Relaxed structures from a DFT study of the C2/m CuAl(010) / 7.4 Cl atoms per nm² / C2/m CuAl(010) junction

They can include metastable forms and reference structures, such as a clean host or a free molecule. Learned potentials proposed many of the starting structures, and made any amorphous part.

One of the parted halves (28 Al, 3 Cl and 26 Cu atoms), relaxed in r2SCAN with the first 20 atoms held:
57
Lattice="6.8544 0 0 0.0053 9.8229 0 0 0 37" pbc="T T F"
Al 2.04 0.263 27.757
Al 4.659 1.467 27.757
Cu 2.162 2.641 27.757
Al 6.8 3.644 27.757
Cu 4.35 4.106 27.757
Cu 2.043 5.175 27.757
Cu 6.589 6.243 27.757
Al 4.139 6.705 27.757
Cu 1.923 7.708 27.757
Al 6.281 8.882 27.757
Cu 5.467 0.263 29.789
Cu 3.159 1.331 29.789
Al 0.709 1.794 29.789
Cu 5.347 2.796 29.789
Al 2.851 3.971 29.789
Al 5.47 5.175 29.789
Al 1.234 6.378 29.789
Cu 5.592 7.553 29.789
Al 3.376 8.555 29.789
Cu 0.926 9.018 29.789
Cl 5.089 5.417 17.883
Cl 1.671 5.072 18.106
Cl 3.148 8.294 18.432
Al 3.473 6.154 19.032
Al 1.129 4.678 20.322
Al 3.128 8.563 20.846
Al 0.926 2.098 21.232
Al 5.458 0.263 21.35
Cu 3.158 6.085 21.367
Al 3.183 3.598 21.519
Al 5.548 5.179 21.457
Al 0.836 6.977 21.526
Cu 3.163 1.122 21.588
Cu 5.283 7.624 21.643
Cu 0.993 9.431 21.625
Cu 5.434 2.718 21.689
Cu 6.803 1.273 23.388
Cu 2.037 5.174 23.506
Cu 4.374 4.224 23.647
Al 6.33 8.718 23.633
Al 2.164 0.18 23.713
Al 4.447 1.597 23.687
Cu 2.135 2.638 23.669
Al 6.802 3.724 23.675
Cu 6.528 6.202 23.663
Al 4.103 6.781 23.718
Cu 1.841 7.643 23.734
Cu 5.485 0.277 25.66
Cu 5.345 2.799 25.726
Al 2.867 3.975 25.677
Al 5.443 5.181 25.726
Al 1.21 6.324 25.71
Cu 5.606 7.566 25.724
Al 3.365 8.549 25.738
Cu 3.169 1.329 25.753
Al 0.732 1.793 25.781
Cu 0.906 8.993 25.753

One of the parted halves (27 Al, 4 Cl and 28 Cu atoms), relaxed in r2SCAN with the first 20 atoms held:
59
Lattice="6.8544 0 0 0.0053 9.8229 0 0 0 37" pbc="T T F"
Cu 3.427 0 6.5
Cu 1.119 1.068 6.5
Al 5.524 1.531 6.5
Cu 3.307 2.533 6.5
Al 0.811 3.708 6.5
Al 3.43 4.911 6.5
Al 6.049 6.115 6.5
Cu 3.552 7.29 6.5
Al 1.336 8.292 6.5
Cu 5.74 8.754 6.5
Al 0 0 8.533
Al 2.619 1.204 8.533
Cu 0.123 2.378 8.533
Al 4.76 3.381 8.533
Cu 2.31 3.843 8.533
Cu 0.003 4.911 8.533
Cu 4.549 5.98 8.533
Al 2.099 6.442 8.533
Cu 6.737 7.444 8.533
Al 4.241 8.619 8.533
Cu 1.137 1.084 10.545
Al 5.53 1.517 10.541
Cu 5.707 8.752 10.545
Cu 3.309 2.518 10.553
Al 0.842 3.721 10.562
Al 3.462 4.911 10.58
Al 6.025 6.128 10.612
Cu 3.563 7.293 10.553
Al 1.306 8.294 10.553
Cu 3.415 9.81 10.63
Al 4.751 3.356 12.535
Al 2.14 6.361 12.512
Al 6.74 0.04 12.583
Al 2.579 1.328 12.649
Cu 0.155 2.404 12.571
Cu 2.326 3.855 12.613
Cu 0.026 4.88 12.602
Al 4.401 8.529 12.649
Cu 6.726 7.398 12.702
Cu 4.611 5.926 12.754
Cu 1.999 8.766 13.013
Cu 3.374 7.373 14.617
Cu 3.426 0.048 14.745
Cu 1.068 0.797 14.704
Al 5.613 1.598 14.687
Cu 3.428 2.589 14.656
Cu 5.643 4.171 14.738
Cu 0.985 5.882 14.709
Cu 5.774 8.927 14.742
Al 1.068 3.363 14.805
Al 3.318 4.979 14.873
Al 5.608 6.532 15.427
Al 1.192 8.262 15.524
Al 2.61 1.511 16.657
Al 3.918 8.455 16.811
Cl 1.858 8.036 17.793
Cl 5.186 6.946 17.863
Cl 4.258 0.506 18.054
Cl 1.44 2.326 18.227

One of the parted halves (27 Al, 1 Cl and 26 Cu atoms), relaxed in r2SCAN with the first 20 atoms held:
54
Lattice="6.8544 0 0 0.0053 9.8229 0 0 0 37" pbc="T T F"
Al 2.04 0.263 27.757
Al 4.659 1.467 27.757
Cu 2.162 2.641 27.757
Al 6.8 3.644 27.757
Cu 4.35 4.106 27.757
Cu 2.043 5.175 27.757
Cu 6.589 6.243 27.757
Al 4.139 6.705 27.757
Cu 1.923 7.708 27.757
Al 6.281 8.882 27.757
Cu 5.467 0.263 29.789
Cu 3.159 1.331 29.789
Al 0.709 1.794 29.789
Cu 5.347 2.796 29.789
Al 2.851 3.971 29.789
Al 5.47 5.175 29.789
Al 1.234 6.378 29.789
Cu 5.592 7.553 29.789
Al 3.376 8.555 29.789
Cu 0.926 9.018 29.789
Cl 0.908 1.69 18.204
Al 0.965 1.633 20.325
Al 3.569 3.322 21.235
Al 5.4 0.336 21.347
Al 1.148 4.189 21.376
Al 5.525 5.22 21.419
Cu 3.151 5.832 21.428
Al 0.91 6.839 21.407
Al 3.175 8.392 21.504
Cu 2.986 1.001 21.609
Cu 5.94 2.805 21.59
Cu 5.472 7.653 21.613
Cu 0.884 9.303 21.636
Cu 0.01 1.282 23.332
Al 4.485 1.693 23.574
Cu 2.185 2.681 23.559
Cu 4.37 4.248 23.58
Cu 2.024 5.186 23.632
Al 2.159 0.193 23.745
Cu 6.546 6.217 23.668
Al 4.136 6.785 23.682
Cu 1.857 7.653 23.718
Al 6.322 8.738 23.668
Al 6.811 3.726 23.851
Cu 5.483 0.288 25.643
Cu 3.206 1.334 25.733
Cu 5.338 2.799 25.732
Al 2.873 3.942 25.674
Al 5.416 5.194 25.725
Al 1.193 6.342 25.719
Cu 5.584 7.574 25.738
Al 0.747 1.777 25.761
Al 3.365 8.561 25.759
Cu 0.903 8.987 25.753

One of the parted halves (27 Al, 3 Cl and 28 Cu atoms), relaxed in r2SCAN with the first 20 atoms held:
58
Lattice="6.8544 0 0 0.0053 9.8229 0 0 0 37" pbc="T T F"
Cu 3.427 0 6.5
Cu 1.119 1.068 6.5
Al 5.524 1.531 6.5
Cu 3.307 2.533 6.5
Al 0.811 3.708 6.5
Al 3.43 4.911 6.5
Al 6.049 6.115 6.5
Cu 3.552 7.29 6.5
Al 1.336 8.292 6.5
Cu 5.74 8.754 6.5
Al 0 0 8.533
Al 2.619 1.204 8.533
Cu 0.123 2.378 8.533
Al 4.76 3.381 8.533
Cu 2.31 3.843 8.533
Cu 0.003 4.911 8.533
Cu 4.549 5.98 8.533
Al 2.099 6.442 8.533
Cu 6.737 7.444 8.533
Al 4.241 8.619 8.533
Al 5.534 1.518 10.534
Cu 3.566 7.294 10.549
Cu 1.142 1.094 10.552
Cu 3.309 2.51 10.56
Al 0.837 3.721 10.576
Al 3.451 4.904 10.566
Al 6.035 6.121 10.59
Al 1.309 8.302 10.56
Cu 5.7 8.754 10.554
Cu 3.413 9.808 10.631
Al 4.767 3.351 12.5
Al 2.121 6.366 12.473
Al 6.743 0.052 12.556
Cu 0.17 2.416 12.615
Cu 2.324 3.864 12.628
Cu 0.011 4.904 12.63
Al 2.585 1.317 12.67
Cu 4.567 5.913 12.659
Cu 6.725 7.41 12.654
Al 4.398 8.511 12.676
Cu 1.995 8.764 13.07
Cu 3.492 2.597 14.598
Cu 3.33 7.311 14.608
Cu 1.045 0.737 14.693
Al 5.629 1.572 14.735
Cu 5.693 4.076 14.739
Cu 1.107 5.82 14.721
Cu 5.847 8.946 14.725
Cu 3.493 0.034 14.792
Al 1.129 3.303 14.86
Al 3.398 4.948 14.895
Al 5.662 6.52 14.938
Al 1.193 8.206 15.59
Al 2.54 1.432 16.501
Al 3.964 8.45 16.722
Cl 1.918 8.002 17.779
Cl 5.251 8.442 18.391
Cl 2.542 1.804 18.556

One of the parted halves (27 Al, 2 Cl and 26 Cu atoms), relaxed in r2SCAN with the first 20 atoms held:
55
Lattice="6.8544 0 0 0.0053 9.8229 0 0 0 37" pbc="T T F"
Al 2.04 0.263 27.757
Al 4.659 1.467 27.757
Cu 2.162 2.641 27.757
Al 6.8 3.644 27.757
Cu 4.35 4.106 27.757
Cu 2.043 5.175 27.757
Cu 6.589 6.243 27.757
Al 4.139 6.705 27.757
Cu 1.923 7.708 27.757
Al 6.281 8.882 27.757
Cu 5.467 0.263 29.789
Cu 3.159 1.331 29.789
Al 0.709 1.794 29.789
Cu 5.347 2.796 29.789
Al 2.851 3.971 29.789
Al 5.47 5.175 29.789
Al 1.234 6.378 29.789
Cu 5.592 7.553 29.789
Al 3.376 8.555 29.789
Cu 0.926 9.018 29.789
Cl 3.79 3.61 18.038
Cl 0.619 1.438 18.144
Al 3.753 3.496 20.137
Al 0.922 1.44 20.221
Al 5.393 0.244 21.274
Al 5.672 5.129 21.444
Cu 5.629 2.732 21.515
Al 1.435 3.819 21.522
Cu 3.291 5.704 21.483
Al 1.024 6.651 21.48
Al 3.23 8.389 21.499
Cu 3.089 1.376 21.553
Cu 0.918 9.135 21.571
Cu 5.543 7.588 21.656
Cu 0.327 1.424 22.744
Cu 4.34 4.166 23.542
Al 2.225 0.209 23.647
Al 4.679 1.583 23.623
Cu 2.013 5.192 23.63
Cu 2.248 2.677 23.712
Cu 6.578 6.264 23.696
Al 4.15 6.737 23.679
Cu 1.891 7.683 23.711
Al 6.365 8.916 23.669
Al 6.772 3.685 23.79
Cu 5.464 0.27 25.703
Cu 3.192 1.332 25.716
Al 0.728 1.75 25.656
Cu 5.346 2.803 25.746
Al 2.883 3.987 25.699
Al 5.436 5.191 25.714
Al 1.219 6.363 25.724
Cu 5.605 7.577 25.704
Al 3.371 8.55 25.749
Cu 0.923 9.004 25.748

One of the parted halves (28 Al, 5 Cl and 28 Cu atoms), relaxed in r2SCAN with the first 20 atoms held:
61
Lattice="6.8544 0 0 0.0053 9.8229 0 0 0 37" pbc="T T F"
Cu 3.427 0 6.5
Cu 1.119 1.068 6.5
Al 5.524 1.531 6.5
Cu 3.307 2.533 6.5
Al 0.811 3.708 6.5
Al 3.43 4.911 6.5
Al 6.049 6.115 6.5
Cu 3.552 7.29 6.5
Al 1.336 8.292 6.5
Cu 5.74 8.754 6.5
Al 0 0 8.533
Al 2.619 1.204 8.533
Cu 0.123 2.378 8.533
Al 4.76 3.381 8.533
Cu 2.31 3.843 8.533
Cu 0.003 4.911 8.533
Cu 4.549 5.98 8.533
Al 2.099 6.442 8.533
Cu 6.737 7.444 8.533
Al 4.241 8.619 8.533
Al 5.545 1.526 10.534
Cu 3.31 2.522 10.527
Al 1.288 8.281 10.462
Cu 1.156 1.066 10.576
Al 0.848 3.723 10.577
Al 3.453 4.911 10.566
Al 6.024 6.131 10.609
Cu 3.549 7.302 10.565
Cu 5.707 8.76 10.556
Cu 3.426 9.812 10.655
Al 4.809 3.316 12.486
Al 2.123 6.401 12.521
Al 6.668 0.076 12.597
Cu 0.224 2.435 12.596
Cu 2.379 3.924 12.647
Al 2.635 1.438 12.663
Cu 0.016 4.912 12.651
Cu 4.529 5.823 12.666
Cu 6.756 7.437 12.673
Al 4.437 8.394 12.692
Cu 2.103 8.892 12.705
Cu 1.044 0.808 14.593
Cu 3.63 2.599 14.62
Cu 3.364 7.232 14.687
Cu 5.729 8.937 14.748
Cu 3.448 9.82 14.666
Al 1.178 3.27 14.812
Cu 5.718 4.018 14.76
Cu 1.175 5.7 14.774
Al 5.705 6.461 14.86
Al 1.161 8.209 14.861
Al 5.667 1.543 15.334
Al 3.461 4.855 15.393
Al 2.526 1.44 16.407
Al 2.753 7.226 16.987
Al 6.021 8.89 17.057
Cl 5.991 1.165 17.798
Cl 2.965 5.177 17.831
Cl 0.915 7.964 18.3
Cl 4.341 8.133 18.417
Cl 2.557 1.573 18.503

One of the parted halves (26 Al and 26 Cu atoms), relaxed in r2SCAN with the first 20 atoms held:
52
Lattice="6.8544 0 0 0.0053 9.8229 0 0 0 37" pbc="T T F"
Al 2.04 0.263 27.757
Al 4.659 1.467 27.757
Cu 2.162 2.641 27.757
Al 6.8 3.644 27.757
Cu 4.35 4.106 27.757
Cu 2.043 5.175 27.757
Cu 6.589 6.243 27.757
Al 4.139 6.705 27.757
Cu 1.923 7.708 27.757
Al 6.281 8.882 27.757
Cu 5.467 0.263 29.789
Cu 3.159 1.331 29.789
Al 0.709 1.794 29.789
Cu 5.347 2.796 29.789
Al 2.851 3.971 29.789
Al 5.47 5.175 29.789
Al 1.234 6.378 29.789
Cu 5.592 7.553 29.789
Al 3.376 8.555 29.789
Cu 0.926 9.018 29.789
Al 5.432 0.291 21.33
Al 0.788 1.991 21.351
Al 5.551 5.098 21.404
Cu 3.112 1.225 21.52
Al 2.979 3.732 21.507
Cu 3.341 6.128 21.49
Al 0.992 6.647 21.49
Cu 5.506 7.566 21.586
Al 3.212 8.54 21.55
Cu 0.847 9.223 21.598
Cu 5.321 2.716 21.674
Al 6.766 3.743 23.544
Cu 2.034 5.175 23.543
Al 2.062 0.216 23.642
Cu 6.699 1.278 23.589
Al 4.35 1.596 23.657
Cu 2.072 2.653 23.697
Cu 4.337 4.206 23.653
Cu 6.576 6.198 23.673
Cu 1.891 7.665 23.703
Al 6.321 8.693 23.651
Al 4.155 6.761 23.751
Cu 5.457 0.265 25.653
Cu 3.137 1.315 25.749
Cu 5.326 2.779 25.685
Al 2.869 3.978 25.684
Al 5.477 5.159 25.721
Al 1.231 6.356 25.706
Cu 5.592 7.555 25.739
Al 3.36 8.566 25.73
Cu 0.909 9.007 25.73
Al 0.708 1.798 25.863
